Relaxed surfaces of AsP2B3 (Cc)

Miller indices refer to the conventional cell with roughly a = 5.7 Å, b = 9.8 Å, c = 5.7 Å, beta = 109.5°. A slab's termination, or an adsorbate's site, needn't be the most stable one. Unless it was free, the lattice is the bulk crystal's, which may come from another functional.

A (010) slab (6 As, 18 B and 12 P atoms), relaxed in r2SCAN+rVV10:
36
Lattice="5.6455 0 0 -1.8771 5.3228 0 0 0 26.9321" pbc="T T F"
As -0.892 2.63 6.743
P 0.95 5.318 6.843
B 2.974 1.839 7.313
B -0.74 4.569 7.326
B 1.896 4.647 8.503
P 5.598 0.031 8.581
B 0.004 2.001 8.616
P 1.84 2.695 8.559
As 2.802 0.018 10.194
B 2.83 2.059 10.153
P 4.675 2.68 10.188
B -1.019 4.648 10.215
P 5.611 0.02 11.832
B -0.087 1.991 11.82
As 1.855 2.685 11.854
B 1.886 4.727 11.909
P 4.682 2.68 13.44
B -0.93 4.655 13.396
P 2.798 0.019 13.492
B 2.831 1.994 13.536
B 0.001 2.065 15.024
As 5.616 0.024 15.078
P 1.849 2.681 15.1
B 1.797 4.652 15.112
P 2.791 0.019 16.744
B 2.742 1.987 16.717
As 4.686 2.679 16.738
B -0.932 4.721 16.779
B 1.888 4.662 18.316
P 5.602 0.034 18.373
B 0.012 1.985 18.429
P 1.837 2.692 18.351
B 3.022 1.907 19.606
B -0.787 4.5 19.619
P -0.935 2.657 20.089
As 0.992 5.292 20.189

A (11-1) slab (6 As, 18 B and 12 P atoms), relaxed in r2SCAN+rVV10 with the first 12 atoms held:
36
Lattice="5.6466 0 0 1.8839 6.2438 0 0 0 25.3217" pbc="T T F"
As 3.539 2.343 11.108
P 4.466 5.461 11.115
B 5.484 1.754 11.469
B 6.311 4.911 11.526
P 5.428 0.068 12.5
P 6.336 3.2 12.516
B 3.503 5.697 12.819
B 2.544 2.7 12.875
As 2.575 0.931 13.898
P 3.528 4.042 13.891
B 4.538 0.396 14.208
B 5.375 3.43 14.213
As 0.812 0.185 6.801
P 1.538 2.521 6.906
B 3.249 2.364 7.634
B 4.302 5.571 7.607
P 3.603 0.625 8.328
P 4.444 3.761 8.276
B 6.307 3.117 8.619
B 5.433 0.149 8.683
P 0.697 1.493 9.738
As 1.633 4.613 9.682
B 2.54 0.889 10.061
B 3.575 4.082 10.05
P 5.415 1.783 15.305
As 6.32 4.895 15.278
B 2.643 4.314 15.602
B 1.612 1.238 15.734
P 2.66 2.635 16.698
P 3.506 5.753 16.685
B 4.523 2.01 17.044
B 5.319 5.222 17.088
B 1.68 3.723 17.96
B 2.124 5.39 17.952
P 4.443 0.322 18.066
As 5.381 3.491 18.251

A (021) slab (6 As, 18 B and 12 P atoms), relaxed in r2SCAN+rVV10 with the first 14 atoms held:
36
Lattice="5.6455 0 0 0.9457 7.2283 0 0 0 24.4924" pbc="T T F"
As 5.647 0.562 10.35
B 2.858 3.063 10.541
P 4.711 3.626 10.942
B 1.915 6.179 11.189
P 3.765 6.677 11.553
B 5.676 2.102 11.693
P 1.881 2.507 12.158
B 4.742 5.113 12.244
P 0.95 5.56 12.77
B 2.765 0.901 12.885
As 4.708 1.402 13.369
B 1.826 3.957 13.493
As 3.77 4.482 13.951
B 0.981 6.983 14.142
P 1.846 7.021 7.226
B 5.627 7.141 7.553
B 4.204 1.553 7.85
P 5.643 2.743 7.854
B 2.727 5.707 8.269
P 4.624 5.819 8.516
B 1.017 1.221 8.637
P 2.826 1.642 9.169
B 5.506 4.178 9.225
As 1.824 4.67 9.718
B 3.689 0.047 9.931
P 1.874 0.328 14.538
B 4.75 2.876 14.818
P 0.975 3.338 15.196
B 3.728 6.022 15.292
P 5.556 6.403 15.762
B 1.978 1.766 15.872
B 1.124 5.002 16.178
P 3.795 2.314 16.46
B 4.912 0.794 16.715
As 2.728 5.674 17.15
As 1.059 0.849 17.58

A (101) slab (14 As, 42 B and 28 P atoms), relaxed in r2SCAN+rVV10 with the first 36 atoms held:
84
Lattice="9.2153 0 0 0 9.7808 0 0 0 23.7774" pbc="T T F"
B 1.184 5.7 10.201
B 5.792 8.971 10.201
As 2.304 0.828 10.262
P 6.912 0.812 10.254
B 5.719 2.379 10.26
B 1.112 2.512 10.26
P 2.304 4.078 10.254
As 6.912 4.063 10.262
B 5.764 5.771 10.316
P 2.299 7.317 10.259
P 6.907 7.355 10.259
B 1.156 8.901 10.316
B 8.095 0.81 11.831
B 3.488 4.081 11.831
B 3.46 0.88 11.946
P 9.21 2.426 11.889
P 4.603 2.464 11.889
B 8.067 4.01 11.946
As 0 5.718 11.892
P 4.608 5.702 11.884
B 3.415 7.269 11.89
B 8.023 7.402 11.89
P 0 8.969 11.884
As 4.608 8.953 11.892
P 2.304 0.812 13.515
As 6.911 0.828 13.522
B 1.111 2.379 13.521
B 5.718 2.512 13.521
As 2.303 4.063 13.522
P 6.911 4.078 13.515
B 5.791 5.7 13.462
P 6.906 7.317 13.52
P 2.298 7.355 13.52
B 1.183 8.971 13.462
B 1.156 5.771 13.576
B 5.763 8.901 13.576
As 6.978 0.824 6.776
As 2.37 4.066 6.776
P 2.37 0.814 6.88
P 6.977 4.076 6.88
P 6.979 7.317 6.889
P 2.372 7.354 6.889
B 6.067 5.7 7.32
B 1.46 8.971 7.32
B 1.384 2.392 7.363
B 5.992 2.498 7.363
B 1.391 5.765 7.353
B 5.998 8.906 7.353
B 3.502 0.811 8.561
P 4.578 2.428 8.632
P 9.185 2.463 8.632
B 8.11 4.079 8.561
As 4.57 5.71 8.62
P 9.19 5.703 8.609
B 8.025 7.275 8.632
B 3.418 7.396 8.632
P 4.582 8.969 8.609
As 9.177 8.961 8.62
B 8.043 0.881 8.659
B 3.436 4.009 8.659
B 3.476 0.816 15.106
P 4.574 2.435 15.146
P 9.181 2.455 15.146
B 8.083 4.074 15.106
B 8.025 7.281 15.147
B 3.417 7.39 15.147
B 8.065 0.874 15.228
B 3.457 4.017 15.228
As 4.595 5.71 15.171
P 9.163 5.703 15.152
P 4.556 8.968 15.152
As 9.203 8.962 15.171
B 5.986 2.397 16.415
B 1.379 2.494 16.415
B 1.387 5.707 16.391
B 5.995 8.964 16.391
B 6.072 5.757 16.49
B 1.464 8.914 16.49
P 6.917 0.799 16.885
P 2.309 4.091 16.885
P 2.372 7.293 16.888
P 6.979 7.379 16.888
As 2.428 0.842 17.009
As 7.036 4.048 17.009

A (13-3) slab (14 As, 42 B and 28 P atoms), relaxed in r2SCAN+rVV10 with the first 36 atoms held:
84
Lattice="9.779 0 0 3.2621 9.2223 0 0 0 23.7826" pbc="T T F"
B 5.355 7.487 10.199
B 2.098 2.836 10.258
B 8.501 2.845 10.272
B 5.288 2.968 10.264
P 3.66 4.049 10.276
P 6.924 4.029 10.264
As 10.192 4.028 10.255
B 11.767 7.449 10.267
B 8.552 7.541 10.325
P 6.922 8.645 10.267
P 10.199 8.633 10.257
As 3.662 8.657 10.268
B 6.981 0.571 11.829
B 3.615 0.532 11.896
P 2.047 1.716 11.886
As 5.289 1.74 11.897
P 8.549 1.728 11.896
B 6.987 5.141 11.887
B 3.61 5.151 11.902
B 10.177 5.274 11.894
As 5.302 6.334 11.885
P 11.813 6.335 11.893
P 8.549 6.354 11.905
B 0.4 0.624 11.954
B 8.504 2.837 13.526
B 2.091 2.876 13.458
P 3.659 4.034 13.526
P 6.936 4.022 13.516
As 10.178 4.046 13.527
B 11.876 7.447 13.517
B 8.499 7.456 13.531
B 5.287 7.58 13.523
P 6.923 8.641 13.523
As 10.191 8.639 13.514
P 3.659 8.66 13.535
B 5.289 2.93 13.584
As 3.644 4.175 6.781
As 3.674 8.722 6.789
P 10.176 4.027 6.896
P 6.961 4.109 6.889
P 6.91 8.712 6.901
P 10.2 8.709 6.883
B 5.342 3.19 7.29
B 8.553 7.828 7.322
B 2.01 3.109 7.367
B 8.542 3.129 7.393
B 5.345 7.707 7.37
B 11.777 7.729 7.369
B 3.615 0.547 8.633
B 6.981 0.528 8.628
B 0.402 0.648 8.613
P 2.038 1.697 8.636
As 5.299 1.71 8.605
P 8.549 1.693 8.64
B 6.887 5.148 8.636
B 10.241 5.176 8.554
P 5.3 6.29 8.631
As 8.558 6.325 8.612
P 11.816 6.311 8.635
B 3.657 5.227 8.68
B 3.727 0.543 15.147
B 6.986 5.161 15.118
B 0.337 0.543 15.158
B 6.919 0.64 15.186
As 2.036 1.689 15.164
P 5.295 1.711 15.167
P 8.541 1.7 15.153
B 3.604 5.146 15.156
B 10.185 5.244 15.212
As 5.293 6.306 15.176
P 8.551 6.31 15.152
P 11.822 6.309 15.153
B 5.234 3.116 16.43
B 8.605 3.119 16.417
B 8.499 7.721 16.419
B 11.87 7.726 16.419
B 2.028 3.196 16.461
B 5.294 7.814 16.461
P 3.649 4.099 16.898
P 10.182 4.109 16.899
P 3.658 8.713 16.897
P 6.934 8.713 16.884
As 6.929 4.1 17.002
As 10.182 8.71 17.006

A (33-1) slab (14 As, 42 B and 28 P atoms), relaxed in r2SCAN+rVV10 with the first 36 atoms held:
84
Lattice="5.6466 0 0 0.0072 15.9685 0 0 0 23.7756" pbc="T T F"
B 3.505 1.966 10.2
P 1.667 2.658 10.248
B 1.724 4.634 10.25
As 5.426 5.324 10.249
B 5.486 7.367 10.247
B 5.384 15.273 10.205
P 3.538 15.964 10.25
As 3.523 7.986 10.261
B 3.492 10.028 10.312
P 1.638 10.642 10.267
B 1.612 12.618 10.316
P 5.413 13.302 10.253
B 0.676 9.952 11.835
B 4.451 12.613 11.829
As 0.717 0.003 11.879
B 0.778 2.045 11.877
As 4.461 2.664 11.891
B 4.43 4.707 11.942
P 2.576 5.32 11.897
B 2.55 7.297 11.946
P 0.705 7.981 11.882
P 4.476 10.642 11.879
P 2.613 13.305 11.878
B 2.669 15.281 11.88
P 3.514 -0.001 13.527
P 1.643 2.659 13.512
B 1.614 4.63 13.465
P 5.414 5.321 13.509
B 5.389 7.292 13.459
P 3.551 7.983 13.508
B 3.608 9.959 13.509
As 1.663 10.65 13.509
B 1.723 12.692 13.506
As 5.407 13.311 13.521
B 3.489 1.975 13.576
B 5.376 15.354 13.572
As 1.546 2.62 6.788
As 3.495 15.898 6.774
P 5.361 5.339 6.912
P 3.484 7.929 6.885
P 1.586 10.568 6.854
P 5.413 13.276 6.864
B 3.35 1.861 7.332
B 3.278 9.791 7.306
B 1.429 12.434 7.303
B 1.401 4.56 7.366
B 5.189 7.198 7.389
B 5.293 15.128 7.355
P 0.726 0.033 8.64
P 4.479 2.668 8.617
B 4.433 4.628 8.564
P 2.61 5.322 8.61
B 2.568 7.275 8.567
P 0.76 8.001 8.615
B 0.787 9.95 8.619
As 4.511 10.657 8.605
B 4.554 12.688 8.601
As 2.617 13.326 8.619
B 0.667 1.993 8.671
B 2.566 15.361 8.661
P 0.743 0.021 15.14
B 0.687 1.974 15.106
P 4.505 2.661 15.141
B 4.531 4.621 15.142
P 2.63 13.337 15.144
B 2.576 15.288 15.107
As 2.611 5.335 15.153
B 2.659 7.375 15.153
As 0.717 8.011 15.169
B 0.677 10.043 15.219
P 4.49 10.67 15.164
B 4.44 12.619 15.204
B 3.358 1.879 16.429
B 3.325 9.835 16.408
B 1.466 12.492 16.381
B 5.277 15.12 16.393
B 1.356 4.547 16.481
B 5.134 7.146 16.471
P 5.297 5.28 16.916
P 3.464 7.979 16.912
P 1.638 10.648 16.882
P 5.421 13.266 16.852
As 1.548 2.6 17.002
As 3.495 15.901 16.973
